La2ZrNbGe2 (Immm)

This crystal was derived from LaZrGe (I4/mmm; itself a constructed crystal) by replacing 50% of the Zr by Hf in an ordered pattern, then replacing Hf by Nb.

The geometry is from r2SCAN (500 eV cutoff) under symmetry constraints. Values from PBEsol and the machine-learned potential PET-OMat-S follow a separate relaxation.

Computing times, on virtual CPUs of a shared AMD EPYC server
Method | k-points | One run
r2SCAN | 8×8×8 | 86 s on 1 CPU
PBEsol | 8×8×8 | 75 s on 1 CPU
PET-OMat-S | n/a | under 1 s on 1 CPU
PBEsol+DMFT (w2dynamics) | 10×10×10 | not given
One run is the wall time to compute the 6-atom cell from scratch, at fixed geometry with those k-points, plus any analysis of its bands, orbitals and charges, which differs between methods. DMFT's k-points and times are for primitive cells, which can have fewer atoms, and one run covers its bands and all the iterations of its loop.

The density of states is a broadened average over interpolated bands, and can be 20% or more from the value at the Fermi level itself.

The crystal is orthorhombic (Immm). Its primitive cell in extended XYZ format, in Å:
6
Lattice="3.9732 0.0001 0 -0.0001 4.3231 0 1.9866 -2.1615 8.5802" pbc="T T T"
Ge 3.973 0 6.619
Ge 1.987 2.162 1.961
Nb 0 2.162 0
Zr 1.987 0 0
La 3.973 0 2.991
La 1.987 2.162 5.59

Property | r2SCAN | PBEsol | PET-OMat-S
Formation energy (eV/atom) | −0.668 | −0.635 | −0.594
Volume per atom (Å³) | 24.56 | 23.40 | 24.74
Bulk modulus (GPa) | n/a | 70 | 58
Density of states at E_F (states/eV per atom) | 0.93 | 0.92 | n/a
Shear modulus (GPa) | n/a | 29 | 12
Debye temperature from elasticity (K) | n/a | 232 | 156
Highest phonon at Γ (cm⁻¹) | 214 | 224 | 204

It has no band gap in r2SCAN. Dynamical mean-field theory (PBEsol+DMFT in w2dynamics; U = 3 eV and J = 0.48 eV on Nb d; no 4f states) describes the paramagnet at 600 K. Such results depend on U and J. The paramagnet is a Fermi liquid. It has a mass enhancement of 1.0 and no large unscreened d moment.

At 0 K, r2SCAN finds no imaginary vibration at the zone centre, though PET-OMat-S finds a vibration that is very soft or unstable.